Relaxed structures from a DFT study of Si on C's site near the interface of SiO2 on 4H-SiC(11-20)

They can include metastable forms and reference structures, such as a clean host or a free molecule. Learned potentials proposed many of the starting structures, and made any amorphous part.

A periodic cell (C79H4O57Si107, charge +1, net moment 1 μB), relaxed in r2SCAN:
247
Lattice="10.6618 0 0 0 10.0772 0 0.455 0.5969 26.1351" pbc="T T T"
C 4.556 7.061 0.61
Si 1.103 7.315 0.631
C 6.443 9.467 0.609
C 8.072 2.042 0.653
Si 6.364 7.571 0.656
Si 8.165 0.163 0.757
C 2.742 2.183 0.763
Si 6.31 2.677 0.837
C 0.888 4.577 0.846
C 6.343 4.552 0.82
Si 4.578 5.15 0.755
C 9.953 7.1 0.762
Si 0.948 2.727 0.902
Si 9.847 5.255 0.853
Si 2.42 0.358 1.048
Si 5.441 0.147 2.179
Si 8.975 2.704 2.24
C 7.261 7.096 2.239
Si 3.698 7.738 2.2
C 3.653 9.624 2.231
C 9.107 9.639 2.246
Si 0.259 0.261 2.333
C 5.425 2.038 2.316
Si 3.674 2.721 2.295
C 3.68 4.603 2.293
C 8.982 4.588 2.329
Si 1.906 5.205 2.311
Si 7.225 5.211 2.339
C 1.923 7.146 2.254
Si 9.047 7.752 2.278
C 0.068 2.117 2.392
C 6.369 9.618 3.733
Si 2.815 0.173 3.844
Si 8.155 0.187 3.79
C 2.78 2.073 3.813
C 8.109 2.074 3.789
Si 6.333 2.679 3.837
C 1.022 4.608 3.844
C 6.332 4.575 3.841
Si 4.572 5.23 3.827
Si 9.9 5.218 3.847
C 4.583 7.125 3.756
C 9.916 7.115 3.803
Si 6.365 7.737 3.776
Si 1.023 7.755 3.818
Si 1.008 2.722 3.878
C 1.042 9.628 3.873
Si 5.483 0.176 5.321
Si 9.011 2.698 5.345
C 1.925 7.119 5.334
C 7.247 7.112 5.318
Si 3.702 7.739 5.324
Si 9.022 7.741 5.345
C 3.713 9.622 5.345
C 9.021 9.629 5.334
Si 0.135 0.184 5.383
C 0.124 2.078 5.387
C 5.456 2.066 5.359
Si 3.684 2.698 5.355
C 3.687 4.59 5.351
C 9.015 4.586 5.361
Si 1.918 5.229 5.376
Si 7.239 5.215 5.364
Si 2.807 0.179 6.887
Si 8.133 0.179 6.878
C 2.795 2.073 6.878
C 8.125 2.072 6.874
Si 1.021 2.702 6.915
Si 6.351 2.694 6.894
C 1.028 4.59 6.897
C 6.356 4.583 6.889
Si 4.584 5.216 6.888
Si 9.914 5.219 6.893
C 4.589 7.109 6.853
C 9.919 7.114 6.869
Si 1.034 7.741 6.885
Si 6.364 7.735 6.866
C 1.03 9.627 6.898
C 6.363 9.621 6.857
C 5.462 2.069 8.42
C 10.792 2.075 8.441
Si 3.687 2.695 8.415
Si 9.018 2.698 8.415
C 3.697 4.583 8.416
C 9.028 4.586 8.414
Si 1.924 5.218 8.434
Si 7.254 5.216 8.421
C 1.928 7.112 8.41
C 7.258 7.11 8.394
Si 3.703 7.733 8.398
Si 9.033 7.737 8.412
C 3.696 9.62 8.407
C 9.024 9.624 8.405
Si 5.469 10.253 8.406
Si 10.799 10.258 8.434
C 2.792 2.064 9.931
C 8.124 2.07 9.937
Si 9.927 5.217 9.946
C 4.601 7.103 9.916
C 9.933 7.11 9.937
Si 6.375 7.734 9.933
C 6.356 9.622 9.936
Si 2.8 10.249 9.947
Si 8.131 10.253 9.943
Si 1.022 2.698 9.982
Si 6.351 2.693 9.962
C 1.038 4.585 9.967
C 6.368 4.581 9.952
Si 4.594 5.211 9.952
Si 1.042 7.737 9.954
C 1.024 9.627 9.96
Si 3.714 7.719 11.449
C 5.447 2.07 11.494
C 10.781 2.086 11.531
Si 3.675 2.686 11.459
Si 9.011 2.696 11.466
C 3.706 4.567 11.479
C 9.046 4.585 11.47
Si 1.942 5.217 11.504
Si 7.269 5.212 11.482
C 1.941 7.109 11.479
C 7.292 7.108 11.453
Si 9.062 7.74 11.48
C 3.688 9.607 11.474
C 9.019 9.624 11.472
Si 5.451 10.256 11.474
Si 10.792 10.263 11.501
C 2.742 2.039 12.933
C 4.659 7.04 12.916
C 8.082 2.045 12.969
Si 6.336 2.69 13.044
C 6.388 4.573 13.031
Si 4.607 5.163 13.021
Si 9.967 5.24 12.985
C 9.967 7.119 13.021
Si 1.085 7.747 13.036
Si 6.394 7.742 12.963
C 1.011 9.621 13.028
C 6.317 9.63 12.997
Si 2.774 10.238 13.007
Si 8.093 10.226 13.002
Si 1.028 2.732 13.08
C 1.095 4.629 13.075
Si 8.973 2.739 14.39
Si 3.868 7.684 14.416
Si 3.576 2.597 14.456
C 9.051 4.613 14.477
Si 7.304 5.303 14.502
C 7.274 7.161 14.503
C 3.736 9.528 14.486
C 8.994 9.554 14.486
Si 10.7 10.219 14.52
C 5.366 2.038 14.567
C 10.71 2.033 14.572
C 3.737 4.501 14.601
Si 1.999 5.329 14.636
C 2.083 7.213 14.567
Si 9.034 7.696 14.553
Si 5.462 10.226 14.584
H 8.507 9.937 15.39
H 2.877 2.091 15.652
O 4.772 7.269 15.751
O 3.079 9.51 15.812
O 6.21 9.475 15.843
O 8.377 2.333 15.867
O 5.488 2.685 15.88
O 0.966 5.043 15.865
O 6.464 5.003 15.869
Si 10.014 5.28 15.941
O 9.702 6.897 15.88
O 0.571 9.486 15.879
O 0.287 2.413 15.989
Si 5.019 4.277 15.976
Si 6.31 7.829 15.964
Si 1.807 8.444 15.976
Si 9.589 2.742 16.883
O 9.566 4.353 17.221
O 4.389 4.595 17.404
O 6.984 7.5 17.403
O 1.725 7.707 17.4
O 9.427 1.837 18.178
Si 7.202 8.091 18.896
Si 4.553 4.405 18.978
Si 1.683 8.022 18.975
O 8.53 9.019 18.989
O 5.844 8.879 19.253
O 0.515 9.078 19.311
O 3.884 3.032 19.43
O 6.098 4.354 19.425
O 3.17 8.481 19.364
Si 9.205 2.101 19.745
O 3.786 5.64 19.666
O 1.379 6.704 19.862
O 4.208 0.604 20.004
O 7.453 6.96 20.015
Si 4.472 9.113 20.047
Si 9.753 9.326 20.016
O 7.673 2.383 20.124
O 1.73 1.872 20.185
O 10.169 3.329 20.156
Si 3.335 1.874 20.376
O 9.66 0.775 20.519
Si 2.49 5.812 20.613
Si 6.853 3.646 20.668
Si 0.912 3.094 20.888
O 1.813 4.41 20.929
O 7.854 4.737 21.303
Si 7.278 6.232 21.434
O 9.645 8.491 21.396
O 4.618 8.545 21.563
O 5.824 3.238 21.833
O 5.707 6.16 21.811
O 3.551 2.067 21.981
O 3.05 6.468 21.991
Si 4.507 7.11 22.301
O 0.614 2.734 22.409
O 8.051 6.936 22.668
Si 4.952 2.259 22.75
Si 8.877 8.311 22.791
O 5.793 0.905 22.983
O 7.867 9.489 23.214
Si 7.056 0.602 23.937
Si 1.016 2.746 23.934
O 4.696 7.214 23.907
O 10.004 8.159 23.959
O 8.02 1.895 24.051
O 1.601 1.239 24.201
O 4.586 2.824 24.215
O 2.191 3.776 24.415
O 7.747 4.396 24.466
O 3.569 9.378 24.541
O 10.281 3.119 24.649
Si 8.69 3.085 24.925
Si 2.385 10.291 25.132
Si 3.61 3.581 25.242
Si 4.017 7.916 25.173
Si 10.179 8.764 25.422
O 6.366 10.362 25.404
Si 7.818 5.679 25.506
O 7.533 7.329 25.495
O 4.277 5.018 25.616
O 2.573 7.269 25.649
O 1.159 9.219 25.589
O 9.393 10.156 25.591
O 9.434 5.514 25.676
H 6.033 2.806 25.8
H 1.811 5.436 26.036

A periodic cell (C79H4O57Si107), relaxed in r2SCAN:
247
Lattice="10.6618 0 0 0 10.0772 0 0.455 0.5969 26.1351" pbc="T T T"
C 8.073 2.086 0.598
C 4.523 7.062 0.607
Si 6.341 7.588 0.634
C 6.456 9.477 0.572
Si 8.197 0.202 0.693
Si 4.548 5.137 0.733
C 9.991 7.172 0.727
Si 1.116 7.405 0.685
C 2.726 2.131 0.753
Si 6.308 2.691 0.816
C 0.878 4.544 0.815
C 6.318 4.569 0.822
Si 9.858 5.29 0.806
Si 0.932 2.683 0.868
Si 2.35 0.289 1.002
Si 5.434 0.151 2.147
Si 8.982 2.725 2.195
C 7.254 7.109 2.216
Si 3.695 7.732 2.2
Si 9.037 7.782 2.238
C 3.634 9.614 2.207
C 9.086 9.666 2.228
Si 0.241 0.27 2.33
C 5.423 2.039 2.302
Si 3.663 2.692 2.265
C 3.663 4.585 2.28
C 8.985 4.618 2.299
Si 1.888 5.185 2.288
Si 7.218 5.224 2.318
C 1.929 7.127 2.284
C 0.075 2.132 2.395
C 6.357 9.625 3.718
Si 2.805 0.174 3.819
Si 8.144 0.203 3.763
C 2.776 2.072 3.807
C 8.107 2.092 3.764
Si 6.329 2.685 3.815
C 1.012 4.614 3.839
C 6.328 4.581 3.829
Si 4.564 5.223 3.806
Si 9.893 5.231 3.821
C 4.584 7.121 3.752
C 9.904 7.131 3.78
Si 6.363 7.744 3.756
Si 1.015 7.76 3.819
Si 1.001 2.724 3.868
C 1.03 9.629 3.873
Si 5.476 0.181 5.301
C 5.454 2.072 5.348
Si 3.679 2.7 5.338
Si 9.006 2.707 5.323
C 3.681 4.593 5.341
C 9.01 4.596 5.345
Si 7.233 5.222 5.346
C 1.92 7.123 5.335
C 7.242 7.119 5.307
Si 3.699 7.742 5.311
Si 9.015 7.752 5.322
C 3.706 9.626 5.332
C 9.01 9.641 5.32
Si 0.128 0.19 5.372
C 0.119 2.085 5.384
Si 1.913 5.234 5.361
C 4.585 7.115 6.846
C 6.357 9.629 6.846
Si 2.803 0.184 6.871
Si 8.127 0.188 6.861
C 2.792 2.079 6.871
C 8.122 2.081 6.862
Si 1.016 2.707 6.904
Si 6.348 2.701 6.879
C 1.023 4.597 6.89
C 6.352 4.59 6.88
Si 4.579 5.221 6.873
Si 9.909 5.227 6.875
C 9.914 7.123 6.856
Si 1.03 7.748 6.876
Si 6.36 7.742 6.85
C 1.024 9.633 6.895
C 5.46 2.077 8.413
C 10.789 2.082 8.437
Si 3.684 2.701 8.403
Si 9.015 2.705 8.403
C 3.693 4.589 8.408
C 9.025 4.594 8.404
Si 1.92 5.224 8.422
Si 7.25 5.223 8.408
C 1.924 7.119 8.405
C 7.255 7.118 8.385
Si 3.7 7.74 8.387
Si 9.029 7.745 8.397
C 3.692 9.626 8.399
C 9.02 9.633 8.396
Si 5.466 10.26 8.393
Si 10.796 10.265 8.425
C 2.791 2.072 9.926
C 8.123 2.079 9.934
C 6.366 4.589 9.944
Si 4.591 5.218 9.941
Si 9.924 5.224 9.934
C 4.598 7.111 9.909
C 9.93 7.118 9.928
Si 1.039 7.745 9.946
Si 6.373 7.741 9.922
C 6.354 9.63 9.929
Si 2.798 10.256 9.938
Si 8.129 10.261 9.933
Si 1.019 2.705 9.974
Si 6.349 2.7 9.952
C 1.036 4.593 9.96
C 1.021 9.635 9.956
C 7.289 7.116 11.447
Si 3.713 7.726 11.441
C 5.448 2.078 11.49
C 10.78 2.094 11.528
Si 3.675 2.693 11.453
Si 9.01 2.704 11.464
C 3.705 4.575 11.474
C 9.044 4.593 11.464
Si 1.94 5.224 11.495
Si 7.267 5.22 11.473
C 1.939 7.117 11.473
Si 9.06 7.748 11.47
C 3.687 9.615 11.469
C 9.017 9.633 11.466
Si 5.45 10.264 11.466
Si 10.791 10.271 11.494
C 2.743 2.047 12.93
C 4.658 7.048 12.91
C 8.086 2.055 12.977
Si 6.338 2.699 13.04
C 6.388 4.582 13.024
Si 4.607 5.171 13.016
Si 9.966 5.247 12.979
C 9.966 7.127 13.014
Si 1.085 7.756 13.03
Si 6.394 7.75 12.958
C 1.01 9.63 13.024
C 6.317 9.639 12.992
Si 2.774 10.246 13.002
Si 8.093 10.236 12.997
Si 1.028 2.74 13.076
C 1.095 4.637 13.068
Si 8.977 2.746 14.407
Si 3.868 7.693 14.412
Si 3.578 2.606 14.453
C 9.052 4.621 14.475
Si 7.305 5.312 14.495
C 7.274 7.17 14.499
Si 9.034 7.707 14.545
C 3.735 9.536 14.483
C 8.996 9.565 14.481
Si 10.703 10.228 14.519
C 5.367 2.047 14.564
C 10.717 2.044 14.576
C 3.74 4.509 14.599
Si 2.003 5.339 14.628
C 2.085 7.222 14.559
Si 5.462 10.233 14.581
H 8.507 9.945 15.386
H 2.881 2.098 15.65
O 4.774 7.276 15.744
O 3.079 9.513 15.809
O 6.211 9.48 15.838
O 8.405 2.343 15.896
O 5.491 2.694 15.877
O 6.467 5.01 15.861
O 0.969 5.057 15.854
Si 10.018 5.297 15.935
O 9.706 6.913 15.869
O 0.572 9.49 15.874
O 0.307 2.429 15.987
Si 5.021 4.286 15.982
Si 6.312 7.833 15.968
Si 1.806 8.445 15.979
Si 9.623 2.765 16.907
O 9.58 4.381 17.219
O 4.405 4.615 17.411
O 6.984 7.499 17.405
O 1.719 7.696 17.392
O 9.512 1.899 18.226
Si 7.21 8.085 18.908
Si 4.557 4.379 18.988
Si 1.696 7.974 18.981
O 8.559 8.985 18.976
O 5.858 8.89 19.247
O 3.202 8.389 19.346
O 0.541 9.045 19.323
O 3.904 2.983 19.375
O 6.102 4.343 19.435
O 3.778 5.586 19.7
Si 9.25 2.114 19.803
O 1.38 6.648 19.848
O 4.144 0.559 19.94
O 7.438 6.962 20.037
Si 4.471 9.087 20.034
Si 9.772 9.301 20.02
O 7.7 2.395 20.114
O 1.721 1.889 20.165
Si 3.32 1.854 20.343
O 10.183 3.309 20.326
O 9.659 0.744 20.517
Si 2.479 5.771 20.647
Si 6.869 3.642 20.681
Si 0.943 3.038 21.046
O 1.816 4.385 21.015
O 7.854 4.748 21.315
O 9.655 8.468 21.395
Si 7.286 6.242 21.47
O 4.632 8.541 21.553
O 5.856 3.205 21.842
O 3.58 2.051 21.93
O 5.715 6.168 21.852
O 3.045 6.489 21.99
Si 4.501 7.118 22.313
O 0.796 2.558 22.519
Si 4.949 2.232 22.74
O 8.076 6.953 22.69
Si 8.92 8.324 22.815
O 5.756 0.846 22.947
O 7.903 9.505 23.225
Si 7.011 0.58 23.919
O 4.665 7.231 23.922
O 10.08 8.197 23.953
O 1.44 0.989 24.102
O 7.887 1.917 24.069
Si 0.875 2.619 24.163
O 4.614 2.815 24.201
O 10.039 3.382 24.181
O 2.18 3.675 24.399
O 7.609 4.472 24.454
O 3.447 9.361 24.554
Si 8.606 3.168 24.814
Si 2.091 10.062 25.149
Si 3.578 3.531 25.209
Si 3.972 7.943 25.176
Si 10.419 8.883 25.367
O 6.32 10.312 25.379
Si 7.764 5.723 25.497
O 7.463 7.356 25.464
O 4.235 4.988 25.614
O 9.503 10.201 25.578
O 9.381 5.587 25.665
O 2.493 7.33 25.652
H 6.007 2.812 25.8
O 0.655 2.387 25.888
H 1.828 5.422 26.023

A periodic cell (C79H4O57Si107, charge -1, net moment 1 μB), relaxed in r2SCAN:
247
Lattice="10.6618 0 0 0 10.0772 0 0.455 0.5969 26.1351" pbc="T T T"
Si 0.855 9.608 0.33
Si 2.947 0.147 0.558
C 2.896 2.044 0.646
C 8.071 2.059 0.594
C 6.459 9.437 0.585
Si 8.14 0.166 0.698
Si 4.55 5.12 0.745
C 4.554 7.002 0.677
Si 6.348 7.548 0.67
Si 1.037 2.555 0.805
Si 6.321 2.656 0.834
C 0.938 4.42 0.821
Si 1.125 7.48 0.753
C 6.314 4.528 0.85
Si 9.895 5.151 0.869
C 10.086 6.935 1.014
Si 5.462 0.08 2.178
Si 3.706 2.615 2.233
Si 8.993 2.64 2.192
Si 3.697 7.652 2.24
C 3.683 9.553 2.192
Si 10.694 0.151 2.32
C 0.101 2.025 2.336
C 5.458 1.968 2.321
C 3.679 4.496 2.284
C 8.978 4.5 2.342
Si 1.902 5.097 2.305
Si 7.221 5.148 2.341
C 1.96 6.975 2.336
C 7.239 7.033 2.255
Si 9.01 7.692 2.277
C 8.943 9.581 2.271
Si 2.783 0.109 3.742
Si 8.084 0.115 3.795
C 2.778 2.001 3.775
C 8.111 2.001 3.777
Si 0.997 2.63 3.835
Si 6.34 2.613 3.828
C 1.003 4.51 3.849
Si 4.56 5.141 3.81
Si 9.889 5.143 3.837
C 4.582 7.039 3.791
C 9.892 7.045 3.835
Si 1.014 7.653 3.803
Si 6.35 7.662 3.786
C 1.008 9.543 3.794
C 6.325 9.541 3.765
C 6.328 4.505 3.855
Si 3.668 2.621 5.319
Si 9.002 2.623 5.322
C 3.67 4.513 5.348
C 7.234 7.039 5.337
Si 3.678 7.665 5.317
Si 9.006 7.669 5.349
C 3.663 9.553 5.306
C 8.997 9.557 5.332
Si 0.12 10.18 5.334
Si 5.436 10.18 5.308
C 0.115 1.995 5.366
C 5.443 1.995 5.356
C 9.003 4.512 5.368
Si 1.899 5.149 5.357
Si 7.229 5.144 5.362
C 1.903 7.042 5.352
Si 2.78 10.185 6.85
C 2.78 2.002 6.863
C 8.109 2.003 6.868
Si 1.004 2.627 6.888
Si 6.334 2.625 6.881
C 1.011 4.516 6.897
C 6.338 4.514 6.896
Si 4.564 5.146 6.874
Si 9.898 5.148 6.885
C 4.568 7.042 6.86
C 9.901 7.043 6.885
Si 1.015 7.667 6.878
Si 6.342 7.666 6.862
C 1.005 9.553 6.877
C 6.334 9.554 6.855
Si 8.111 10.188 6.862
C 5.444 2.004 8.42
C 10.774 2.007 8.431
Si 3.668 2.627 8.396
Si 8.999 2.631 8.402
C 3.679 4.516 8.415
C 9.009 4.519 8.417
Si 1.905 5.149 8.422
Si 7.235 5.15 8.416
C 1.908 7.045 8.416
C 7.238 7.045 8.403
Si 3.683 7.667 8.391
Si 9.013 7.671 8.409
C 3.671 9.554 8.393
C 9.001 9.559 8.403
Si 5.446 10.186 8.394
Si 10.777 10.19 8.409
C 2.774 2.002 9.925
C 8.106 2.008 9.937
Si 4.574 5.148 9.944
Si 9.908 5.153 9.939
C 4.581 7.041 9.92
C 9.914 7.048 9.943
Si 1.023 7.673 9.947
Si 6.356 7.671 9.932
C 1.003 9.564 9.949
C 6.335 9.56 9.937
Si 2.78 10.186 9.93
Si 8.111 10.19 9.933
Si 1.002 2.634 9.966
Si 6.331 2.63 9.955
C 1.02 4.522 9.966
C 6.349 4.519 9.956
Si 3.696 7.659 11.447
C 5.429 2.012 11.498
C 10.762 2.026 11.525
Si 3.657 2.626 11.451
Si 8.992 2.637 11.462
C 3.688 4.508 11.481
C 9.027 4.526 11.471
Si 1.924 5.157 11.496
Si 7.249 5.154 11.48
C 1.922 7.05 11.48
C 7.272 7.05 11.463
Si 9.043 7.682 11.477
C 3.669 9.549 11.468
C 8.998 9.567 11.47
Si 5.432 10.197 11.469
Si 10.774 10.203 11.486
C 2.726 1.984 12.933
C 4.641 6.984 12.923
C 8.065 1.993 12.977
Si 6.317 2.637 13.046
C 6.37 4.52 13.034
Si 4.589 5.107 13.023
Si 9.949 5.184 12.98
C 9.949 7.065 13.022
Si 1.069 7.692 13.032
Si 6.376 7.687 12.973
C 0.993 9.566 13.019
C 6.297 9.576 13
Si 2.758 10.181 12.999
Si 8.073 10.173 12.997
Si 1.01 2.676 13.069
C 1.078 4.573 13.071
Si 8.958 2.688 14.399
Si 3.855 7.631 14.425
Si 3.558 2.545 14.457
C 9.035 4.564 14.476
Si 7.287 5.253 14.504
C 7.255 7.113 14.521
Si 9.015 7.649 14.548
C 3.717 9.474 14.484
C 8.976 9.506 14.479
Si 10.683 10.17 14.507
C 5.346 1.988 14.575
C 10.696 1.985 14.566
C 3.721 4.448 14.61
Si 1.985 5.276 14.629
C 2.069 7.159 14.565
Si 5.443 10.173 14.588
H 8.495 9.889 15.386
H 2.857 2.036 15.651
O 4.761 7.223 15.761
O 6.194 9.428 15.848
O 3.054 9.454 15.805
O 8.384 2.286 15.887
O 5.463 2.635 15.892
O 6.453 4.944 15.869
O 0.951 5 15.857
Si 10.002 5.245 15.933
O 9.691 6.859 15.872
O 0.553 9.437 15.861
O 0.287 2.376 15.975
Si 5.002 4.23 15.998
Si 6.298 7.783 16.001
Si 1.78 8.385 15.976
Si 9.603 2.716 16.893
O 9.556 4.331 17.211
O 4.402 4.591 17.425
O 1.66 7.664 17.406
O 6.958 7.476 17.455
O 9.494 1.868 18.218
Si 1.76 8.242 18.919
Si 7.233 8.163 18.922
O 8.606 9.03 18.888
Si 4.604 4.571 19.019
O 3.266 8.79 18.986
O 5.928 9.067 19.189
O 0.567 9.299 19.17
O 6.152 4.555 19.45
O 3.951 3.24 19.578
O 3.882 5.887 19.611
Si 9.243 2.199 19.782
O 4.272 0.784 19.931
Si 4.5 9.286 19.889
Si 9.805 9.421 19.929
O 7.715 2.577 20.067
O 1.59 7.12 20.051
O 7.417 7.138 20.148
O 1.783 2.036 20.2
O 10.199 3.403 20.216
Si 3.381 2.009 20.422
O 9.597 0.828 20.519
O 1.789 4.651 20.553
Si 2.603 6.002 20.616
Si 6.894 3.806 20.689
Si 0.994 3.3 20.902
O 9.757 8.527 21.258
O 4.474 8.597 21.348
O 7.849 4.899 21.383
Si 7.39 6.425 21.606
O 5.869 3.28 21.797
O 3.616 2.083 22.018
O 3.209 6.413 22.065
O 5.866 6.487 22.151
O 0.955 3.183 22.442
Si 4.513 7.339 22.37
O 8.378 7.048 22.73
Si 9.123 8.489 22.746
Si 5.034 2.287 22.752
O 5.822 0.892 22.955
O 7.974 9.59 23.067
O 0.476 1.162 23.656
O 10.344 8.692 23.796
Si 7.127 0.625 23.89
O 7.919 2.03 23.942
O 4.505 7.853 23.891
Si 0.782 2.793 24.031
O 4.747 2.938 24.182
O 10 3.587 24.162
O 2.248 3.625 24.388
O 7.572 4.522 24.47
Si 10.657 10.064 24.641
Si 8.591 3.23 24.796
Si 3.651 3.581 25.173
Si 4.008 8.245 25.368
O 9.24 10.296 25.439
O 6.488 10.354 25.359
Si 7.768 5.727 25.548
O 7.441 7.34 25.481
O 4.011 9.884 25.463
O 4.241 5.066 25.574
O 2.516 7.581 25.598
O 9.376 5.576 25.728
O 0.695 2.407 25.755
H 6.022 2.772 25.822
H 1.861 5.413 26.05

A periodic cell (C79H4O57Si107, charge +2), relaxed in HSE06:
247
Lattice="10.6618 0 0 0 10.0772 0 0.455 0.5969 26.1351" pbc="T T T"
C 4.565 7.052 0.612
Si 1.112 7.339 0.633
C 6.449 9.46 0.609
C 8.058 2.023 0.695
Si 6.376 7.558 0.657
Si 8.167 0.142 0.788
C 2.702 2.167 0.75
Si 6.306 2.674 0.836
C 6.356 4.544 0.826
Si 4.595 5.15 0.767
C 9.967 7.112 0.772
C 0.904 4.616 0.858
Si 9.847 5.279 0.879
Si 2.413 0.324 1.065
Si 1.067 2.861 1.089
Si 5.449 0.135 2.178
Si 8.95 2.707 2.247
C 7.269 7.094 2.243
Si 3.714 7.734 2.204
C 3.657 9.621 2.235
Si 0.264 0.232 2.342
C 5.413 2.029 2.308
C 0.058 2.101 2.335
Si 3.68 2.718 2.319
C 3.687 4.598 2.3
C 8.991 4.586 2.339
Si 7.23 5.211 2.348
C 1.93 7.158 2.259
Si 9.053 7.75 2.293
C 9.119 9.635 2.266
Si 1.933 5.245 2.353
C 6.371 9.616 3.731
Si 8.155 0.182 3.803
C 2.775 2.066 3.811
C 8.107 2.071 3.789
Si 6.328 2.676 3.839
C 1.025 4.604 3.846
C 6.336 4.57 3.842
Si 4.582 5.228 3.84
C 4.588 7.122 3.756
C 9.922 7.111 3.809
Si 6.371 7.734 3.782
Si 1.025 7.755 3.832
Si 2.821 0.164 3.853
Si 1.017 2.721 3.895
Si 9.901 5.218 3.862
C 1.046 9.629 3.878
Si 5.484 0.171 5.324
C 1.928 7.115 5.333
C 7.249 7.108 5.317
Si 3.706 7.735 5.329
C 3.715 9.618 5.344
C 9.02 9.625 5.336
Si 0.131 0.176 5.389
C 0.113 2.072 5.368
C 5.453 2.062 5.353
Si 3.686 2.697 5.363
Si 9 2.698 5.351
C 3.688 4.587 5.35
C 9.015 4.583 5.363
Si 1.922 5.228 5.389
Si 7.24 5.213 5.371
Si 9.022 7.736 5.353
C 4.59 7.105 6.848
Si 2.805 0.175 6.888
Si 8.129 0.176 6.882
C 2.789 2.069 6.869
C 8.12 2.068 6.868
Si 1.018 2.7 6.913
Si 6.348 2.692 6.895
C 1.025 4.586 6.893
C 6.355 4.58 6.886
Si 4.585 5.214 6.893
Si 9.912 5.217 6.899
C 9.92 7.11 6.866
Si 1.032 7.737 6.888
Si 6.364 7.732 6.868
C 1.029 9.624 6.893
C 6.361 9.618 6.851
C 5.456 2.066 8.41
C 10.785 2.071 8.426
Si 3.683 2.692 8.412
Si 9.013 2.696 8.414
C 3.693 4.579 8.409
C 9.024 4.582 8.408
Si 1.922 5.215 8.435
Si 7.251 5.214 8.422
C 1.927 7.108 8.403
C 7.258 7.106 8.387
Si 3.701 7.73 8.396
Si 9.03 7.734 8.412
C 3.692 9.616 8.399
C 9.021 9.621 8.399
Si 5.464 10.25 8.403
Si 10.794 10.254 8.431
C 2.785 2.061 9.917
C 8.117 2.067 9.925
C 6.363 4.578 9.943
Si 4.591 5.209 9.948
Si 9.923 5.215 9.942
C 4.599 7.1 9.905
C 9.931 7.107 9.928
Si 1.038 7.734 9.949
Si 6.372 7.731 9.928
C 1.019 9.624 9.949
C 6.352 9.619 9.924
Si 2.794 10.247 9.941
Si 8.126 10.25 9.937
Si 1.016 2.695 9.974
Si 6.345 2.691 9.955
C 1.033 4.582 9.957
Si 3.668 2.684 11.447
C 7.289 7.105 11.441
Si 3.709 7.717 11.439
C 5.439 2.067 11.477
C 10.773 2.083 11.514
Si 9.004 2.694 11.457
C 3.7 4.565 11.466
C 9.039 4.582 11.458
Si 1.937 5.215 11.495
Si 7.264 5.21 11.476
C 1.937 7.106 11.466
Si 9.058 7.738 11.471
C 3.683 9.605 11.459
C 9.014 9.622 11.457
Si 5.444 10.254 11.461
Si 10.785 10.261 11.489
C 2.731 2.037 12.912
C 4.655 7.037 12.899
C 8.075 2.043 12.954
Si 6.328 2.688 13.027
C 6.381 4.571 13.017
Si 4.601 5.162 13.01
Si 9.96 5.239 12.972
C 9.963 7.117 13.005
Si 1.08 7.746 13.023
Si 6.389 7.741 12.951
C 1.004 9.62 13.009
C 6.31 9.629 12.978
Si 2.767 10.237 12.99
Si 8.085 10.224 12.986
Si 1.018 2.729 13.066
C 1.087 4.627 13.059
Si 3.57 2.597 14.431
Si 8.968 2.739 14.375
Si 3.863 7.689 14.396
C 5.358 2.042 14.545
C 9.04 4.613 14.461
Si 7.292 5.305 14.491
C 2.08 7.215 14.547
C 7.266 7.163 14.49
Si 9.028 7.695 14.534
C 3.722 9.532 14.471
C 8.987 9.553 14.466
Si 10.691 10.22 14.499
C 10.706 2.035 14.562
C 3.729 4.5 14.582
Si 1.994 5.331 14.617
Si 5.448 10.23 14.558
H 8.497 9.937 15.367
H 2.878 2.091 15.632
O 4.766 7.281 15.729
O 5.489 2.684 15.837
O 0.96 5.052 15.841
O 3.069 9.515 15.776
O 6.202 9.485 15.812
O 8.383 2.336 15.855
O 6.443 5.011 15.854
Si 10.011 5.285 15.918
O 9.693 6.897 15.856
Si 6.299 7.843 15.944
O 0.563 9.483 15.852
O 0.282 2.422 15.955
Si 5.01 4.267 15.958
Si 1.801 8.45 15.953
Si 9.594 2.756 16.861
O 9.57 4.363 17.198
O 4.369 4.544 17.391
O 6.96 7.538 17.393
O 1.724 7.726 17.383
O 9.443 1.87 18.17
Si 7.189 8.125 18.881
Si 4.51 4.364 18.965
Si 1.684 8.008 18.959
O 8.537 9.02 18.985
O 5.845 8.929 19.263
O 0.531 9.075 19.316
O 3.818 3.007 19.438
O 6.051 4.319 19.421
O 3.183 8.418 19.363
Si 9.2 2.11 19.732
O 3.745 5.594 19.656
O 1.359 6.685 19.834
O 4.114 0.581 20.006
O 7.423 6.985 19.994
Si 4.456 9.107 20.04
Si 9.763 9.332 20.002
O 7.668 2.391 20.116
O 10.145 3.338 20.185
O 1.685 1.88 20.327
Si 3.296 1.869 20.415
O 9.655 0.781 20.497
Si 2.464 5.809 20.606
Si 6.848 3.654 20.652
Si 0.861 3.127 20.957
O 1.775 4.428 21.003
O 7.843 4.762 21.263
Si 7.268 6.253 21.405
O 9.662 8.513 21.396
O 4.617 8.555 21.564
O 5.705 6.174 21.807
O 5.849 3.263 21.853
O 3.589 2.061 22.008
O 3.042 6.485 21.967
Si 4.497 7.116 22.282
O 0.493 2.829 22.498
O 8.052 6.95 22.641
Si 4.991 2.275 22.758
Si 8.891 8.312 22.777
O 5.866 0.953 23.018
O 7.9 9.491 23.237
O 4.67 7.192 23.898
Si 7.128 0.624 23.954
Si 1.036 2.746 23.966
O 10.006 8.15 23.964
O 8.144 1.883 24.08
O 1.659 1.255 24.203
O 4.591 2.829 24.227
O 2.184 3.786 24.466
O 7.835 4.357 24.502
O 3.598 9.371 24.561
O 10.417 3.023 24.927
Si 8.766 3.056 25.001
Si 2.408 10.276 25.124
Si 3.622 3.591 25.236
Si 4.024 7.896 25.17
Si 10.18 8.758 25.418
O 6.425 10.399 25.42
Si 7.851 5.661 25.52
O 7.552 7.304 25.511
O 4.278 5.013 25.644
O 1.165 9.225 25.584
O 9.404 10.145 25.625
O 9.47 5.513 25.695
O 2.575 7.274 25.664
H 6.037 2.818 25.789
H 1.86 5.466 26.062
